Relaxed structures: Pb(001) on ZnTiO3(10−14) (ilmenite structure)

The metal film is strained to fit the substrate, and the learned potential PET-MAD placed it. DFT then relaxed the substrate's upper half and the film's two nearest planes, with the rest of the film rigid.

The interface (48 O, 24 Pb, 16 Ti and 16 Zn atoms), relaxed in r2SCAN+rVV10:
104
Lattice="-2.8452 4.1839 0 -12.3048 -8.3677 0 0 0 31.5422" pbc="T T F"
O -12.955 -4.591 5.5
O -6.802 -0.407 5.5
O -10.509 -6.246 6.19
O -4.356 -2.062 6.19
O -9.512 -1.215 6.198
O -3.359 2.969 6.198
Ti -14.453 -4.013 6.454
Ti -8.301 0.171 6.454
Zn -11.468 -1.832 6.655
Zn -5.315 2.352 6.655
Ti -11.852 -5.19 6.8
Ti -5.7 -1.007 6.8
O -12.923 -6.884 7.012
Zn -8.736 -2.823 7.048
O -6.77 -2.7 7.012
Zn -2.583 1.361 7.048
O -10.775 -3.585 7.207
O -4.623 0.599 7.207
O -13.549 -4.4 7.992
O -7.396 -0.216 7.992
O -8.632 -4.707 8.17
O -2.479 -0.523 8.17
O -11.32 -5.554 8.869
O -5.168 -1.37 8.869
O -9.208 -2.211 8.982
O -3.055 1.973 8.982
Ti -10.333 -4.007 9.166
Ti -4.18 0.177 9.166
Zn -13.379 -6.072 9.307
Zn -7.227 -1.888 9.307
Zn -13.509 -3.128 9.562
Zn -7.356 1.056 9.562
Ti -10.485 -1.034 9.673
Ti -4.332 3.15 9.673
O -11.561 -2.799 9.889
O -5.409 1.385 9.889
O -6.612 -3.672 9.955
O -0.46 0.512 9.955
O -9.285 -4.438 10.688
O -3.132 -0.254 10.688
O -13.397 -4.838 10.91
O -7.243 -0.656 10.925
O -9.914 -1.452 11.616
O -3.765 2.73 11.613
O -11.135 -6.514 11.672
O -4.983 -2.325 11.688
Ti -12.202 -8.28 11.918
Ti -6.04 -4.089 11.931
Zn -9.182 -6.212 11.972
Zn -3.034 -2.009 12.014
Zn -9.275 -3.225 12.269
Zn -3.147 0.948 12.28
Ti -12.368 -5.326 12.407
Ti -6.216 -1.14 12.431
O -7.318 -2.908 12.627
O -1.171 1.273 12.607
O -11.364 -3.777 12.695
O -5.218 0.413 12.703
O -14.047 -4.589 13.423
O -7.903 -0.397 13.446
O -9.142 -4.946 13.538
O -2.992 -0.754 13.583
O -11.89 -5.751 14.367
O -5.735 -1.557 14.404
O -9.746 -2.451 14.5
O -3.6 1.764 14.47
Zn -7.777 -2.238 14.625
Zn -1.641 1.916 14.576
Ti -10.831 -4.155 14.69
Ti -4.676 0.064 14.711
Zn -11.227 -7.516 15.008
Ti -8.216 -5.356 15.044
Zn -5.081 -3.337 15.068
Ti -2.06 -1.154 15.121
O -7.096 -3.937 15.381
O -12.129 -3.069 15.364
O -0.883 0.266 15.379
O -5.975 1.146 15.384
O -9.751 -4.766 16.041
O -3.582 -0.478 16.079
Pb -13.182 -6.801 18.05
Pb -4.955 -1.455 18.07
Pb -8.299 -0.649 18.08
Pb -12.684 -3.442 18.194
Pb -4.181 2.124 18.216
Pb -9.07 -3.898 18.286
Pb -11.164 -5.5 20.433
Pb -2.887 0.041 20.358
Pb -6.365 0.748 20.411
Pb -14.618 -4.806 20.517
Pb -10.494 -1.889 20.471
Pb -6.929 -2.663 20.554
Pb -13.147 -6.911 23.045
Pb -9.046 -4.122 23.045
Pb -12.519 -3.424 23.045
Pb -4.944 -1.333 23.045
Pb -8.418 -0.635 23.045
Pb -4.316 2.154 23.045
Pb -11.097 -5.516 25.522
Pb -14.57 -4.819 25.522
Pb -6.995 -2.727 25.522
Pb -10.468 -2.03 25.522
Pb -2.893 0.062 25.522
Pb -6.367 0.759 25.522

The strained film alone (24 Pb atoms), relaxed in r2SCAN+rVV10:
24
Lattice="-2.8452 4.1839 0 -12.3048 -8.3677 0 0 0 31.5422" pbc="T T F"
Pb -13.17 -6.849 18.145
Pb -4.945 -1.332 18.136
Pb -9.041 -4.028 18.218
Pb -12.559 -3.418 18.198
Pb -8.409 -0.626 18.172
Pb -4.254 2.123 18.177
Pb -11.123 -5.5 20.436
Pb -14.602 -4.804 20.45
Pb -10.475 -1.978 20.45
Pb -2.888 0.063 20.396
Pb -6.365 0.766 20.418
Pb -6.956 -2.693 20.478
Pb -13.147 -6.911 23.045
Pb -9.046 -4.122 23.045
Pb -12.519 -3.424 23.045
Pb -4.944 -1.333 23.045
Pb -8.418 -0.635 23.045
Pb -4.316 2.154 23.045
Pb -11.097 -5.516 25.522
Pb -14.57 -4.819 25.522
Pb -6.995 -2.727 25.522
Pb -10.468 -2.03 25.522
Pb -2.893 0.062 25.522
Pb -6.367 0.759 25.522

The substrate's slab alone (48 O, 16 Ti and 16 Zn atoms), relaxed in r2SCAN+rVV10:
80
Lattice="-2.8452 4.1839 0 -12.3048 -8.3677 0 0 0 31.5422" pbc="T T F"
O -12.955 -4.591 5.5
O -6.802 -0.407 5.5
O -10.509 -6.246 6.19
O -4.356 -2.062 6.19
O -9.512 -1.215 6.198
O -3.359 2.969 6.198
Ti -14.453 -4.013 6.454
Ti -8.301 0.171 6.454
Zn -11.468 -1.832 6.655
Zn -5.315 2.352 6.655
Ti -11.852 -5.19 6.8
Ti -5.7 -1.007 6.8
O -12.923 -6.884 7.012
Zn -8.736 -2.823 7.048
O -6.77 -2.7 7.012
Zn -2.583 1.361 7.048
O -10.775 -3.585 7.207
O -4.623 0.599 7.207
O -13.549 -4.4 7.992
O -7.396 -0.216 7.992
O -8.632 -4.707 8.17
O -2.479 -0.523 8.17
O -11.32 -5.554 8.869
O -5.168 -1.37 8.869
O -9.208 -2.211 8.982
O -3.055 1.973 8.982
Ti -10.333 -4.007 9.166
Ti -4.18 0.177 9.166
Zn -13.379 -6.072 9.307
Zn -7.227 -1.888 9.307
Zn -13.509 -3.128 9.562
Zn -7.356 1.056 9.562
Ti -10.485 -1.034 9.673
Ti -4.332 3.15 9.673
O -11.561 -2.799 9.889
O -5.409 1.385 9.889
O -6.612 -3.672 9.955
O -0.46 0.512 9.955
O -9.285 -4.438 10.688
O -3.132 -0.254 10.688
O -13.393 -4.826 10.913
O -7.241 -0.642 10.913
O -9.921 -1.447 11.619
O -3.769 2.737 11.619
O -11.132 -6.493 11.696
O -4.98 -2.309 11.696
Ti -12.204 -8.265 11.91
Ti -6.052 -4.082 11.91
Zn -9.183 -6.172 12.02
Zn -3.03 -1.988 12.02
Zn -9.31 -3.233 12.266
Zn -3.158 0.951 12.266
Ti -12.353 -5.287 12.426
Ti -6.201 -1.104 12.426
O -7.332 -2.9 12.594
O -1.18 1.284 12.594
O -11.364 -3.739 12.718
O -5.212 0.445 12.718
O -14.065 -4.59 13.418
O -7.912 -0.406 13.418
O -9.14 -4.896 13.589
O -2.987 -0.712 13.589
O -11.916 -5.71 14.378
O -5.763 -1.526 14.378
Zn -7.805 -2.289 14.531
Zn -1.652 1.895 14.531
O -9.769 -2.41 14.579
O -3.616 1.774 14.579
Ti -10.838 -4.102 14.785
Ti -4.685 0.082 14.785
Zn -11.226 -7.464 14.933
Zn -5.073 -3.28 14.933
Ti -8.237 -5.281 15.129
Ti -2.085 -1.097 15.129
O -7.028 -3.894 15.386
O -12.184 -3.05 15.395
O -0.875 0.29 15.386
O -6.032 1.133 15.395
O -9.736 -4.705 16.084
O -3.583 -0.521 16.084

The strained film alone (24 Pb atoms), relaxed in r2SCAN+rVV10:
24
Lattice="-2.8452 4.1839 0 -12.3048 -8.3677 0 0 0 31.5422" pbc="T T F"
Pb -9.137 -4.284 18.323
Pb -12.61 -3.586 18.323
Pb -5.035 -1.494 18.323
Pb -8.509 -0.797 18.323
Pb -0.934 1.295 18.323
Pb -4.407 1.992 18.323
Pb -11.188 -5.678 20.587
Pb -7.086 -2.888 20.587
Pb -10.559 -2.191 20.587
Pb -2.984 -0.099 20.587
Pb -6.458 0.598 20.587
Pb -2.356 3.388 20.587
Pb -9.136 -4.28 23.2
Pb -12.609 -3.583 23.2
Pb -5.034 -1.491 23.2
Pb -8.507 -0.793 23.2
Pb -0.932 1.299 23.2
Pb -4.406 1.996 23.2
Pb -11.186 -5.675 25.677
Pb -7.085 -2.885 25.677
Pb -10.558 -2.188 25.677
Pb -2.983 -0.096 25.677
Pb -6.457 0.601 25.677
Pb -2.355 3.391 25.677
